Relaxed structures from a DFT study of an O vacancy near the interface of amorphous ZrO2 on amorphous Al2O3

They can include metastable forms and reference structures, such as a clean host or a free molecule. Learned potentials proposed many of the starting structures, and made any amorphous part.

A periodic cell (Al52O157Zr40, charge -1, net moment 1 μB), relaxed in r2SCAN:
249
Lattice="11 0 0 0 11 0 0 0 23.5601" pbc="T T T"
O 0.688 4.504 0.06
Zr 10.996 6.551 0.189
Zr 1.117 9.47 0.298
O 2.338 0.148 0.476
Zr 4.573 2.187 0.503
O 9.556 3.076 0.456
O 3.833 5.333 0.517
O 7.008 7.228 0.486
Zr 8.064 1.772 0.792
O 9.914 8.183 1.011
Zr 7.961 8.877 1.064
Zr 4.397 9.943 1.128
O 1.378 7.657 1.428
O 8.531 10.928 1.376
O 4.309 7.688 1.505
O 0.784 1.881 1.572
O 7.404 4.948 1.589
O 6.228 9.785 1.797
Zr 5.322 5.703 2.016
O 10.151 5.702 2.032
O 4.214 1.005 2.131
O 4.962 3.586 2.092
Zr 10.915 3.74 2.072
O 0.565 10.057 2.168
O 6.876 1.577 2.532
Zr 1.989 0.614 2.713
O 3.135 9.791 2.729
O 1.605 4.22 2.864
Zr 10.759 8.199 2.946
O 8.45 8.99 3.116
Zr 8.369 5.355 3.35
O 3.874 5.962 3.43
O 6.67 6.671 3.406
Zr 2.931 7.8 3.351
Zr 7.43 10.785 3.448
O 9.554 3.57 3.594
Zr 5.204 2.316 3.673
O 1.163 6.902 3.913
O 3.053 2.131 4.081
O 9.088 0.715 4.219
O 7.072 3.929 4.223
O 9.45 6.984 4.302
Zr 2.702 4.409 4.447
O 1.039 0.698 4.483
O 6.071 9.594 4.473
O 4.625 3.889 4.786
Zr 7.53 7.944 4.87
O 0.041 9.036 4.859
O 6.564 1.452 5.142
Zr 8.433 2.515 5.059
O 3.436 8.278 5.245
Zr 10.429 10.8 5.553
Zr 0.201 7.048 5.682
O 8.541 9.607 5.7
O 7.637 6.021 5.762
Zr 2.361 1.433 5.997
Zr 6.002 4.762 6.038
O 1.848 5.633 5.994
O 4.222 0.474 6.084
Zr 4.815 9.446 6.136
O 10.135 1.971 6.287
O 10.284 5.355 6.399
O 4.441 5.944 6.621
O 6.495 8.299 6.63
O 7.824 3.497 6.736
O 1.352 10.86 6.803
O 4.951 3.238 7.206
Zr 0.817 4.148 7.164
O 1.104 7.967 7.305
Zr 5.831 1.391 7.429
O 7.848 0.77 7.623
Zr 8.572 5.345 7.627
Zr 3.002 6.857 7.563
Zr 7.894 9.542 7.648
O 10.003 10.398 7.601
O 1.688 2.374 7.815
O 8.961 7.537 7.933
O 5.837 10.336 7.897
O 3.727 8.761 7.961
O 6.551 5.248 8.074
Zr 9.585 1.623 8.254
O 10.061 3.752 8.437
Zr 0.832 9.741 8.382
O 1.662 5.471 8.48
O 3.958 0.961 8.773
Zr 5.119 4.217 9.021
O 6.183 2.381 9.238
O 0.089 0.808 9.49
O 4.135 6.07 9.457
Zr 4.326 10.045 9.522
O 8.482 9.529 9.648
Zr 2.272 1.749 9.734
O 8.669 5.598 9.656
O 3.237 3.624 9.773
O 2.212 10.393 9.822
Zr 9.45 7.528 9.982
O 0.101 8.718 10.037
O 8.96 2.178 10.123
O 5.826 8.51 10.148
O 2.321 7.435 10.342
Zr 2.162 5.364 10.454
O 0.846 3.755 10.648
Zr 9.659 4.068 10.622
O 5.827 10.986 10.66
Zr 5.669 1.914 11.142
O 5.636 4.057 11.073
O 10.694 6.108 11.118
Zr 4.512 7.291 11.097
Zr 7.277 9.688 11.235
Zr 10.206 0.85 11.426
O 3.737 1.571 11.41
O 3.725 9.147 11.48
O 8.426 7.904 11.649
Zr 1.599 8.973 11.568
O 1.32 1.444 11.735
O 8.208 0.414 11.971
O 8.283 4.467 12.174
O 3.268 5.909 12.207
O 6.189 6.577 12.231
O 10.213 2.71 12.273
Al 6.56 4.847 12.286
O 10.95 10.118 12.298
Al 0.917 3.18 12.358
Al 2.765 1.224 12.883
Al 10.808 6.297 12.886
O 6.481 2.15 12.984
O 1.167 7.474 13.057
O 0.686 4.778 13.237
Al 7.549 7.384 13.153
O 6.944 9.135 13.216
O 2.124 10.482 13.398
Al 8.131 1.372 13.545
O 2.254 2.9 13.536
O 9.127 6.35 13.707
O 4.266 0.648 13.82
Al 2.76 6.6 13.802
O 9.813 0.739 13.898
O 6.638 4.643 14.055
Al 8.429 4.579 14.132
O 3.578 8.199 14.143
Al 0.322 10.686 14.056
Al 5.627 1.548 14.426
Al 3.589 10.023 14.425
O 8.673 2.85 14.477
O 4.391 5.876 14.67
O 7.038 0.5 14.759
Al 1.537 4.082 14.837
O 6.778 7.319 14.926
Al 6.858 9.732 14.874
O 0.866 1.206 15.073
Al 10.239 2.129 15.102
Al 4.92 7.541 15.19
Al 5.413 4.63 15.305
O 1.96 5.828 15.259
O 10.831 9.648 15.405
O 10.85 3.833 15.517
O 5.188 9.51 15.467
O 5.215 2.835 15.572
O 8.235 9.183 15.835
O 8.431 5.225 15.969
O 3.056 10.784 15.954
Al 8.213 7.307 16.079
Al 2.19 1.329 16.221
O 2.397 3.184 16.169
O 9.986 7.087 16.39
O 9.656 1.231 16.521
Al 9.332 10.43 16.536
Al 10.24 5.188 16.614
Al 0.06 8.46 16.689
O 4.316 7.371 16.854
Al 2.247 6.248 16.994
O 5.845 4.901 17.063
Al 4.346 10.29 17.169
Al 5.487 2.41 17.334
O 1.629 7.922 17.349
O 5.276 0.736 17.437
O 7.232 2.854 17.541
Al 7.633 4.668 17.502
O 0.697 5.522 17.564
Al 8.504 1.666 17.744
O 7.361 7.157 17.67
O 10.336 9.692 17.819
O 8.009 10.988 17.797
O 2.444 1.53 17.935
Al 2.508 3.376 17.962
Al 5.616 7.618 17.993
O 9.545 4.368 18.1
O 3.166 5.173 18.077
O 5.54 9.342 18.204
O 2.984 10.061 18.407
O 4.37 3.152 18.569
Al 4.872 4.968 18.626
Al 2.132 8.651 18.89
Al 6.887 10.238 18.89
O 1.122 3.547 19.125
Al 0.106 5.061 19.233
O 9.113 2.052 19.323
O 7.584 5.12 19.252
O 5.292 6.573 19.346
Al 2.653 0.498 19.448
Al 8.02 6.962 19.436
Al 10.66 10.363 19.427
O 9.752 6.831 19.633
O 0.823 0.617 19.731
O 7.685 8.852 19.676
Al 8.762 3.827 19.768
O 0.665 8.974 19.839
O 1.101 6.211 20.238
O 3.023 7.91 20.198
O 6.654 0.419 20.264
Al 0.938 2.297 20.36
O 5.289 4.41 20.431
O 2.695 1.999 20.464
Al 3.925 3.205 20.598
Al 10.993 7.545 20.614
O 9.409 10.78 20.57
Al 8.217 1.266 20.698
O 10.199 4.243 20.717
O 3.697 10.636 20.792
O 7.769 3.016 21.03
Al 2.672 6.303 21.049
Al 5.75 6.047 21.125
O 7.266 6.968 21.135
O 2.942 4.524 21.371
Al 7.232 8.697 21.379
Al 3.954 8.89 21.383
Al 5.238 0.281 21.481
O 5.01 2.192 21.598
O 5.648 9.374 21.66
Al 6.322 3.428 21.852
O 4.373 6.928 21.91
O 0.393 2.41 22.057
O 0.063 8.069 22.304
Al 9.464 10.622 22.328
O 8.382 0.998 22.472
Al 10.296 3.869 22.515
O 6.406 5.049 22.525
O 8.347 9.288 22.594
O 2.018 6.397 22.765
O 9.36 5.505 22.918
O 0.037 10.962 22.988
Al 2.476 4.534 23.145
O 3.174 8.866 23.078
O 5.067 0.32 23.288
Al 1.226 1.495 23.415
O 2.735 2.759 23.448
O 6.483 2.697 23.52
Al 7.699 5.692 23.529
Al 3.519 7.065 23.557

A periodic cell (Al52O157Zr40, charge +2), relaxed in HSE06:
249
Lattice="11 0 0 0 11 0 0 0 23.5601" pbc="T T T"
Al 3.335 7.126 0.004
Zr 0.125 6.512 0.125
O 0.79 4.465 0.169
Zr 1.186 9.44 0.266
Zr 4.699 2.223 0.386
O 2.352 0.18 0.55
O 3.763 5.41 0.529
O 7.145 7.177 0.53
O 9.682 3.083 0.632
Zr 8.174 1.798 0.835
Zr 4.572 9.982 0.956
O 10.112 8.125 1.098
Zr 8.129 8.799 1.087
O 1.735 7.571 1.166
O 4.454 7.758 1.33
O 8.561 10.921 1.432
O 7.541 4.929 1.63
O 0.944 2.002 1.675
O 6.359 9.692 1.721
Zr 5.442 5.766 1.773
O 4.74 1.033 1.965
O 5.042 3.665 1.962
O 10.553 5.786 2.107
Zr 0.021 3.812 2.199
O 0.8 9.744 2.299
O 3.392 9.907 2.582
Zr 1.959 0.469 2.687
O 7.266 1.75 2.817
Zr 10.857 7.857 3.039
Zr 3.191 7.948 3.101
O 8.54 8.967 3.165
O 4.1 6.108 3.32
O 6.737 6.732 3.278
Zr 7.426 10.733 3.286
Zr 8.171 5.306 3.527
Zr 5.159 2.407 3.554
O 1.592 6.924 3.667
O 9.589 3.603 3.807
O 3.239 1.498 3.94
O 1.234 4.079 3.858
O 6.829 3.921 4.215
O 9.46 6.854 4.29
O 0.881 0.659 4.412
O 8.855 0.429 4.618
O 6.281 9.645 4.569
O 4.252 3.856 4.701
Zr 2.792 5.307 4.697
O 0.136 8.817 4.846
Zr 7.502 7.956 4.874
O 3.653 8.39 4.988
Zr 8.118 2.36 5.053
O 6.223 1.574 5.231
Zr 10.496 10.574 5.549
Zr 0.122 3.844 5.619
O 7.378 6.007 5.655
Zr 2.417 1.242 5.793
Zr 5.752 4.663 5.999
O 1.293 5.901 6.015
O 8.947 8.968 5.997
O 9.975 2.224 6.199
O 4.165 0.319 6.269
O 9.867 5.22 6.268
Zr 10.577 7.203 6.251
Zr 4.798 9.366 6.259
O 1.716 2.974 6.407
O 3.923 5.865 6.365
O 7.536 3.483 6.651
O 6.546 8.363 6.694
O 1.263 10.914 6.777
O 4.786 3.245 7.217
Zr 5.679 1.41 7.44
O 0.958 8.191 7.428
O 7.767 0.859 7.469
Zr 7.839 9.737 7.629
O 9.915 10.583 7.618
Zr 8.335 5.212 7.703
Zr 2.619 6.876 7.696
O 9.323 7.146 7.887
O 3.681 8.735 7.949
O 6.266 5.294 7.952
O 5.816 10.382 7.996
Zr 9.504 1.72 8.247
O 9.626 3.753 8.514
Zr 0.73 9.945 8.549
O 1.377 5.698 8.603
O 3.804 0.985 8.832
Zr 4.965 4.197 9.054
O 6.083 2.396 9.25
O 0.233 1.021 9.334
O 3.974 6.037 9.428
O 8.298 9.294 9.492
O 3.054 3.606 9.611
Zr 4.261 10.017 9.574
O 8.412 5.604 9.722
Zr 2.239 1.771 9.924
O 2.155 10.406 9.922
Zr 9.414 7.421 10.006
O 10.973 8.8 10.046
O 8.956 1.996 10.143
O 5.704 8.517 10.177
O 2.241 7.484 10.335
Zr 1.995 5.379 10.396
Zr 9.528 4.05 10.628
O 0.761 3.732 10.673
O 5.742 10.981 10.703
O 5.479 4.04 11.09
O 10.58 6.058 11.124
Zr 4.392 7.254 11.097
Zr 5.602 1.903 11.169
Zr 7.191 9.624 11.227
Zr 10.153 0.862 11.521
O 3.646 1.642 11.47
O 3.658 9.121 11.502
O 8.391 7.903 11.641
Zr 1.547 8.962 11.628
O 1.247 1.446 11.804
O 8.175 0.318 11.972
O 8.167 4.399 12.135
O 3.173 5.944 12.193
O 6.118 6.56 12.197
O 10.122 2.733 12.255
Al 6.461 4.831 12.283
O 10.934 10.125 12.31
Al 0.826 3.214 12.398
Al 10.73 6.281 12.911
Al 2.695 1.243 12.974
O 6.444 2.114 12.97
O 1.076 7.466 13.045
Al 7.479 7.347 13.141
O 6.867 9.103 13.177
O 0.605 4.785 13.265
O 2.091 10.478 13.424
Al 8.084 1.34 13.546
O 2.172 2.919 13.56
O 9.042 6.299 13.675
O 4.222 0.662 13.828
O 9.823 0.775 13.822
Al 2.72 6.591 13.817
O 6.584 4.639 14.049
Al 8.363 4.551 14.144
Al 0.306 10.682 14.083
O 3.515 8.193 14.174
Al 5.599 1.528 14.448
Al 3.56 10.019 14.449
O 8.627 2.825 14.469
O 7.006 0.457 14.733
O 4.361 5.876 14.676
Al 1.495 4.08 14.872
O 6.749 7.33 14.923
Al 6.826 9.682 14.859
O 0.836 1.194 15.101
Al 10.203 2.127 15.111
Al 4.876 7.54 15.208
Al 5.382 4.63 15.322
O 1.932 5.818 15.26
O 10.782 9.642 15.404
O 10.812 3.812 15.531
O 5.155 9.501 15.463
O 5.208 2.833 15.58
O 8.206 9.168 15.835
O 8.413 5.204 15.982
O 3.052 10.807 15.964
Al 8.189 7.297 16.091
Al 2.171 1.333 16.248
O 2.376 3.183 16.184
O 9.968 7.072 16.381
O 9.595 1.2 16.489
Al 10.227 5.181 16.624
Al 9.306 10.4 16.554
Al 0.043 8.448 16.683
O 4.324 7.357 16.881
Al 2.244 6.237 16.995
O 5.843 4.879 17.077
Al 4.355 10.309 17.174
Al 5.497 2.425 17.343
O 1.616 7.911 17.328
O 5.279 0.755 17.436
Al 7.633 4.654 17.522
O 0.706 5.493 17.549
O 7.241 2.847 17.556
O 7.359 7.145 17.691
Al 8.49 1.641 17.758
O 10.347 9.688 17.824
O 8.024 10.958 17.83
O 2.467 1.547 17.953
Al 2.516 3.386 17.972
Al 5.622 7.625 18.015
O 9.58 4.367 18.13
O 3.181 5.173 18.082
O 5.554 9.352 18.215
O 2.979 10.067 18.384
O 4.396 3.168 18.62
Al 4.892 4.985 18.635
Al 2.14 8.65 18.853
Al 6.92 10.201 18.92
O 1.163 3.539 19.157
Al 0.14 5.038 19.224
O 9.121 2.042 19.328
O 7.616 5.101 19.268
Al 2.679 0.495 19.439
O 5.318 6.573 19.378
Al 10.693 10.37 19.423
Al 8.02 6.931 19.465
O 9.748 6.827 19.694
O 7.679 8.811 19.724
O 0.854 0.623 19.76
Al 8.821 3.822 19.781
O 0.695 8.981 19.836
O 3.061 7.904 20.136
O 1.132 6.227 20.163
O 6.724 0.408 20.287
Al 1.002 2.295 20.394
O 2.753 1.974 20.496
O 5.377 4.417 20.476
Al 3.993 3.189 20.557
Al 0.032 7.547 20.593
O 9.454 10.767 20.595
Al 8.281 1.268 20.731
O 3.776 10.617 20.723
O 10.265 4.207 20.762
Al 2.717 6.288 20.95
O 7.861 3.032 21.087
Al 5.737 6.064 21.181
O 7.288 6.925 21.208
O 3.008 4.511 21.31
Al 3.99 8.868 21.327
Al 5.289 0.269 21.402
Al 7.266 8.665 21.428
O 5.081 2.222 21.61
O 5.679 9.341 21.702
Al 6.388 3.464 21.832
O 4.336 6.941 21.917
O 0.46 2.393 22.119
O 0.117 8.072 22.312
Al 9.528 10.611 22.341
O 8.508 1.024 22.521
Al 10.375 3.822 22.567
O 1.978 6.313 22.615
O 8.41 9.269 22.643
O 6.379 5.049 22.654
O 9.466 5.445 22.985
O 3.144 8.939 22.991
Al 2.538 4.531 23.071
O 0.057 10.928 23.108
O 5.126 0.342 23.169
O 2.815 2.775 23.439
Al 1.337 1.579 23.486
O 6.632 2.681 23.523
Al 7.799 5.644 23.532

A periodic cell (Al52O157Zr40, charge +1, net moment 1 μB), relaxed in HSE06:
249
Lattice="11 0 0 0 11 0 0 0 23.5601" pbc="T T T"
Al 3.276 7.138 0.06
O 0.713 4.503 0.183
Zr 0.031 6.543 0.169
Zr 4.621 2.276 0.444
Zr 1.094 9.461 0.379
O 9.609 3.076 0.543
O 3.727 5.419 0.547
O 7.084 7.228 0.544
O 2.285 0.152 0.591
Zr 8.11 1.801 0.815
Zr 4.459 9.995 1.007
O 10.086 8.252 1.079
Zr 8.043 8.881 1.061
O 1.664 7.549 1.252
O 4.362 7.787 1.398
O 8.539 10.94 1.438
O 7.432 4.98 1.618
O 0.862 1.959 1.691
O 6.289 9.786 1.719
Zr 5.361 5.807 1.856
O 4.333 1.113 2.017
O 4.993 3.7 2.026
O 10.286 5.838 2.136
Zr 10.968 3.807 2.209
O 0.796 9.756 2.402
O 6.955 1.649 2.62
O 3.352 9.903 2.684
Zr 2.068 0.598 2.771
Zr 10.665 7.995 3.074
O 8.48 8.934 3.118
Zr 2.97 7.969 3.179
O 3.915 6.162 3.331
Zr 7.378 10.776 3.341
O 1.468 4.163 3.4
Zr 8.228 5.314 3.448
O 6.628 6.682 3.387
Zr 5.138 2.429 3.616
O 9.412 3.553 3.556
O 1.314 7.011 3.883
O 3.231 1.649 4.135
O 8.955 0.627 4.32
O 6.886 3.928 4.264
O 9.388 6.925 4.386
O 0.962 0.699 4.482
O 6.133 9.614 4.499
Zr 2.665 5.141 4.586
O 4.312 3.941 4.735
Zr 7.474 7.955 4.882
Zr 8.299 2.461 5.043
O 10.954 8.913 4.952
O 3.485 8.415 5.062
O 6.379 1.533 5.206
Zr 10.399 10.772 5.548
O 7.505 5.972 5.714
O 8.604 9.456 5.77
Zr 2.34 1.321 5.984
Zr 5.773 4.783 6.008
Zr 10.854 7.141 6.113
Zr 4.775 9.409 6.149
O 1.567 5.851 6.189
O 4.123 0.371 6.268
O 10.05 1.933 6.263
O 10.178 5.157 6.285
O 4.126 5.954 6.456
O 7.781 3.441 6.732
O 6.489 8.309 6.657
O 1.299 10.818 6.783
O 4.88 3.268 7.193
Zr 0.711 4.158 7.254
Zr 5.73 1.404 7.406
Zr 8.487 5.229 7.529
O 1.106 8.08 7.454
O 7.767 0.794 7.573
Zr 7.796 9.694 7.596
O 9.929 10.489 7.623
O 1.716 2.409 7.709
Zr 2.851 6.902 7.743
O 9.43 7.256 7.681
O 5.806 10.361 7.92
O 6.414 5.276 7.967
O 3.764 8.725 7.959
Zr 9.529 1.618 8.216
O 10.042 3.724 8.426
Zr 0.742 9.866 8.485
O 1.519 5.453 8.57
O 3.949 0.979 8.842
Zr 5.109 4.196 9.042
O 6.151 2.382 9.216
O 4.103 6.033 9.444
O 0.094 0.836 9.457
O 8.375 9.241 9.476
Zr 4.319 10.036 9.538
O 8.603 5.561 9.557
Zr 2.277 1.776 9.751
O 3.212 3.633 9.751
O 2.199 10.401 9.819
Zr 9.472 7.416 9.926
O 0.054 8.715 10.048
O 8.962 2.161 10.1
O 2.303 7.398 10.245
O 5.783 8.506 10.159
Zr 2.152 5.334 10.504
O 0.837 3.739 10.637
Zr 9.616 4.049 10.622
O 5.84 10.95 10.674
Zr 5.641 1.879 11.119
O 5.611 4.029 11.069
O 10.639 6.065 11.096
Zr 4.504 7.271 11.081
Zr 7.298 9.614 11.191
Zr 10.227 0.864 11.438
O 3.712 1.587 11.405
O 3.677 9.099 11.442
O 8.461 7.85 11.593
Zr 1.575 8.941 11.571
O 1.318 1.451 11.719
O 8.258 0.327 11.905
O 8.264 4.454 12.125
O 10.198 2.726 12.235
O 3.263 5.934 12.196
O 6.19 6.558 12.189
Al 6.547 4.825 12.274
O 10.991 10.13 12.272
Al 0.904 3.175 12.357
Al 2.758 1.222 12.893
O 6.498 2.105 12.925
Al 10.791 6.274 12.87
O 1.149 7.457 12.996
Al 7.568 7.344 13.121
O 0.707 4.782 13.203
O 6.982 9.1 13.151
O 2.132 10.485 13.399
Al 8.139 1.336 13.498
O 2.227 2.886 13.537
O 9.125 6.307 13.679
O 4.273 0.654 13.796
O 9.85 0.76 13.824
Al 2.78 6.593 13.814
O 6.641 4.637 14.036
Al 8.425 4.561 14.145
O 3.564 8.199 14.141
Al 0.338 10.688 14.06
Al 5.648 1.534 14.404
O 8.666 2.827 14.431
Al 3.603 10.03 14.428
O 7.052 0.461 14.694
O 4.408 5.884 14.656
Al 1.53 4.077 14.841
Al 6.871 9.69 14.827
O 6.798 7.335 14.9
O 0.853 1.198 15.095
Al 10.227 2.123 15.09
O 1.965 5.822 15.244
Al 4.924 7.555 15.188
Al 5.424 4.633 15.302
O 5.199 9.504 15.42
O 10.817 9.645 15.388
O 5.241 2.833 15.547
O 10.831 3.837 15.484
O 8.231 9.185 15.835
O 3.081 10.811 15.945
O 8.432 5.208 15.974
Al 8.206 7.321 16.098
Al 2.19 1.338 16.229
O 2.391 3.188 16.171
O 9.978 7.087 16.387
O 9.61 1.225 16.489
Al 9.319 10.426 16.549
Al 10.235 5.188 16.614
Al 0.054 8.465 16.681
O 4.341 7.372 16.849
Al 2.243 6.244 16.989
O 5.849 4.886 17.062
Al 4.346 10.328 17.182
Al 5.499 2.438 17.325
O 1.621 7.917 17.337
O 5.288 0.764 17.435
O 7.244 2.86 17.536
Al 7.638 4.667 17.515
O 0.707 5.497 17.54
O 7.355 7.159 17.68
Al 8.496 1.661 17.753
O 10.357 9.712 17.813
O 8.024 10.979 17.825
O 2.461 1.546 17.939
Al 2.518 3.387 17.967
Al 5.617 7.641 18.005
O 9.572 4.38 18.123
O 3.179 5.181 18.068
O 5.54 9.368 18.193
O 2.966 10.076 18.39
O 4.391 3.176 18.591
Al 4.887 4.993 18.629
Al 2.121 8.66 18.874
Al 6.888 10.24 18.906
O 1.15 3.545 19.146
Al 0.131 5.043 19.222
O 9.098 2.061 19.331
O 7.598 5.115 19.259
Al 2.658 0.509 19.445
O 5.301 6.593 19.362
Al 10.676 10.382 19.427
Al 7.99 6.952 19.469
O 9.716 6.851 19.689
O 7.633 8.839 19.71
O 0.835 0.638 19.757
Al 8.794 3.838 19.787
O 0.665 8.986 19.843
O 1.108 6.238 20.167
O 3.029 7.923 20.167
O 6.674 0.42 20.29
Al 0.978 2.312 20.403
O 2.73 2 20.474
O 5.322 4.443 20.459
Al 3.955 3.219 20.576
Al 10.997 7.551 20.611
O 9.428 10.788 20.582
Al 8.233 1.282 20.723
O 10.241 4.222 20.758
O 3.728 10.636 20.756
Al 2.674 6.31 21
O 7.812 3.044 21.071
Al 5.692 6.087 21.182
O 7.239 6.96 21.194
O 2.961 4.528 21.346
Al 7.211 8.699 21.414
Al 3.936 8.888 21.38
Al 5.241 0.299 21.451
O 5.04 2.237 21.606
O 5.63 9.374 21.733
Al 6.349 3.472 21.846
O 4.294 6.959 21.94
O 0.433 2.406 22.12
O 0.049 8.056 22.323
Al 9.49 10.627 22.329
O 8.429 1.011 22.504
Al 10.327 3.841 22.573
O 6.351 5.075 22.614
O 8.369 9.288 22.614
O 1.924 6.339 22.656
O 9.398 5.486 22.977
O 3.077 8.939 23.04
Al 2.47 4.55 23.111
O 0.011 10.942 23.112
O 5.057 0.385 23.235
Al 1.254 1.551 23.517
O 6.56 2.711 23.52
O 2.749 2.785 23.457
Al 7.728 5.689 23.536

A periodic cell (Al52O157Zr40, charge +1, net moment 1 μB), relaxed in HSE06:
249
Lattice="11 0 0 0 11 0 0 0 23.5601" pbc="T T T"
O 0.741 4.515 0.152
Zr 0.029 6.534 0.204
Zr 1.128 9.495 0.313
Zr 4.641 2.253 0.445
O 2.319 0.164 0.505
O 9.624 3.064 0.535
O 3.868 5.384 0.501
O 6.954 7.171 0.529
Zr 8.11 1.786 0.784
O 9.844 8.101 1.038
Zr 7.924 8.853 1.031
Zr 4.416 10.021 1.027
O 4.314 7.756 1.435
O 8.487 10.909 1.378
O 1.348 7.657 1.466
O 0.882 1.95 1.643
O 7.459 4.952 1.589
O 6.216 9.767 1.764
Zr 5.438 5.759 1.886
O 4.304 1.05 2.006
O 5.01 3.649 2.047
O 10.24 5.713 2.108
Zr 10.974 3.777 2.201
O 0.57 9.964 2.241
O 6.931 1.619 2.556
O 3.164 9.835 2.628
Zr 2.018 0.615 2.759
Zr 10.649 8.176 2.931
O 8.476 8.973 3.089
Zr 2.981 7.895 3.207
O 1.535 4.153 3.323
O 3.936 6.09 3.34
Zr 7.404 10.782 3.349
Zr 8.325 5.331 3.397
O 6.694 6.679 3.353
Zr 5.176 2.352 3.615
O 9.48 3.555 3.606
O 1.258 7.035 3.966
O 3.245 1.632 4.125
O 6.96 3.937 4.232
O 8.983 0.656 4.295
O 9.464 6.966 4.308
O 0.973 0.738 4.487
O 6.153 9.618 4.492
Zr 2.782 4.964 4.575
O 4.419 3.852 4.774
O 0.004 9.03 4.816
Zr 7.528 7.96 4.867
O 3.517 8.386 5.04
Zr 8.329 2.488 5.069
O 6.439 1.52 5.171
Zr 10.392 10.802 5.553
O 7.564 6.006 5.698
Zr 0.168 7.128 5.757
O 8.629 9.46 5.767
Zr 2.383 1.305 5.996
Zr 5.894 4.732 6.016
O 1.696 5.721 6.124
Zr 4.827 9.391 6.147
O 4.188 0.356 6.258
O 10.065 1.951 6.285
O 10.238 5.442 6.473
O 4.214 5.906 6.459
O 6.492 8.276 6.616
O 7.811 3.544 6.706
O 1.344 10.799 6.772
O 4.965 3.221 7.202
Zr 0.703 4.156 7.279
O 1.09 8.002 7.349
Zr 5.787 1.338 7.446
O 7.806 0.759 7.572
Zr 8.479 5.375 7.592
O 9.976 10.45 7.61
O 1.739 2.411 7.709
Zr 2.929 6.841 7.712
Zr 7.882 9.51 7.662
O 8.913 7.524 7.944
O 3.757 8.692 7.931
O 5.852 10.289 7.944
O 6.43 5.284 7.989
Zr 9.538 1.583 8.241
O 10.048 3.724 8.425
Zr 0.768 9.805 8.448
O 1.572 5.435 8.546
O 3.959 0.941 8.828
Zr 5.13 4.16 9.036
O 6.17 2.342 9.248
O 4.126 6.013 9.429
O 0.116 0.806 9.453
Zr 4.334 10.004 9.526
O 8.63 5.559 9.611
O 8.465 9.496 9.639
Zr 2.29 1.745 9.743
O 3.232 3.612 9.739
O 2.211 10.364 9.804
Zr 9.421 7.487 9.982
O 0.086 8.682 10.024
O 8.991 2.154 10.107
O 5.816 8.491 10.148
O 2.325 7.381 10.242
Zr 2.178 5.326 10.495
O 0.849 3.749 10.642
Zr 9.637 4.06 10.633
O 5.785 10.943 10.713
O 5.628 4.024 11.069
O 10.631 6.078 11.113
Zr 4.529 7.256 11.073
Zr 5.645 1.877 11.154
Zr 7.279 9.673 11.242
Zr 10.218 0.853 11.435
O 3.708 1.596 11.404
O 3.694 9.074 11.44
O 8.404 7.88 11.629
Zr 1.587 8.926 11.553
O 1.317 1.441 11.714
O 8.222 0.39 11.949
O 10.21 2.716 12.243
O 8.275 4.448 12.151
O 3.273 5.924 12.192
O 6.182 6.547 12.211
Al 6.556 4.814 12.288
O 10.988 10.115 12.265
Al 0.911 3.171 12.355
Al 2.756 1.218 12.889
Al 10.794 6.275 12.877
O 6.486 2.134 12.962
O 1.163 7.453 12.999
Al 7.541 7.356 13.147
O 0.704 4.777 13.214
O 6.957 9.114 13.2
O 2.136 10.478 13.397
Al 8.14 1.358 13.527
O 2.236 2.887 13.532
O 9.121 6.323 13.695
O 4.278 0.649 13.79
O 9.849 0.752 13.836
Al 2.779 6.593 13.807
Al 0.339 10.681 14.05
O 6.643 4.629 14.054
Al 8.43 4.569 14.149
O 3.573 8.197 14.146
Al 5.639 1.537 14.417
Al 3.604 10.028 14.429
O 8.682 2.836 14.45
O 7.048 0.48 14.729
O 4.401 5.868 14.656
Al 1.534 4.083 14.836
O 6.786 7.316 14.917
Al 6.865 9.711 14.861
O 0.867 1.199 15.078
Al 10.245 2.125 15.088
O 1.962 5.83 15.247
Al 4.922 7.539 15.187
Al 5.419 4.62 15.31
O 5.193 9.508 15.449
O 10.825 9.646 15.389
O 10.846 3.838 15.502
O 5.235 2.815 15.579
O 8.235 9.179 15.84
O 3.096 10.828 15.948
O 8.441 5.212 15.979
Al 8.218 7.307 16.082
Al 2.192 1.347 16.22
O 2.396 3.194 16.165
O 9.989 7.087 16.385
O 9.64 1.225 16.489
Al 9.332 10.426 16.54
Al 10.248 5.19 16.622
Al 0.06 8.464 16.681
O 4.329 7.35 16.845
Al 2.254 6.254 16.988
O 5.852 4.889 17.063
Al 4.346 10.318 17.184
O 1.629 7.927 17.342
Al 5.509 2.413 17.35
O 5.315 0.734 17.509
Al 7.638 4.682 17.52
O 7.252 2.864 17.558
O 0.708 5.526 17.564
Al 8.52 1.67 17.741
O 7.368 7.138 17.667
O 10.361 9.707 17.813
O 8.028 10.992 17.799
O 2.447 1.55 17.932
Al 2.511 3.39 17.96
Al 5.625 7.617 17.983
O 9.573 4.385 18.125
O 3.17 5.179 18.071
O 5.526 9.338 18.187
O 2.965 10.081 18.398
O 4.377 3.164 18.576
Al 4.874 4.978 18.614
Al 2.118 8.667 18.879
Al 6.861 10.266 18.855
O 1.144 3.562 19.141
Al 0.126 5.065 19.24
O 9.143 2.043 19.319
O 7.609 5.125 19.272
O 5.306 6.577 19.339
Al 2.645 0.522 19.439
Al 8.023 6.969 19.442
Al 10.67 10.379 19.426
O 7.648 8.862 19.648
O 0.824 0.64 19.75
O 9.747 6.853 19.683
Al 8.798 3.824 19.772
O 0.665 8.987 19.856
O 3.02 7.924 20.181
O 6.673 0.42 20.268
O 1.097 6.225 20.255
Al 0.951 2.321 20.383
O 5.307 4.424 20.429
O 2.708 2.014 20.47
Al 3.934 3.226 20.582
Al 0.001 7.563 20.642
O 9.419 10.761 20.583
Al 8.244 1.261 20.693
O 10.234 4.207 20.755
O 3.713 10.658 20.76
O 7.792 3.007 21.014
Al 2.68 6.32 21.031
Al 5.761 6.063 21.109
O 7.269 6.993 21.152
Al 7.215 8.729 21.343
Al 3.947 8.921 21.343
Al 5.247 0.306 21.439
O 2.96 4.549 21.369
O 5.022 2.23 21.603
O 5.634 9.388 21.672
Al 6.352 3.448 21.812
O 4.376 6.949 21.883
O 0.443 2.41 22.11
Al 9.466 10.609 22.334
O 0.088 8.07 22.357
O 8.43 1.014 22.479
O 6.426 5.057 22.523
Al 10.342 3.846 22.569
O 8.322 9.284 22.6
O 2.026 6.407 22.768
O 9.41 5.49 22.961
O 3.146 8.904 23.044
Al 2.512 4.566 23.137
O 0.014 10.925 23.058
O 5.086 0.365 23.232
Al 1.294 1.57 23.476
O 6.56 2.713 23.495
O 2.78 2.799 23.459
Al 7.736 5.684 23.509
Al 3.541 7.099 23.505
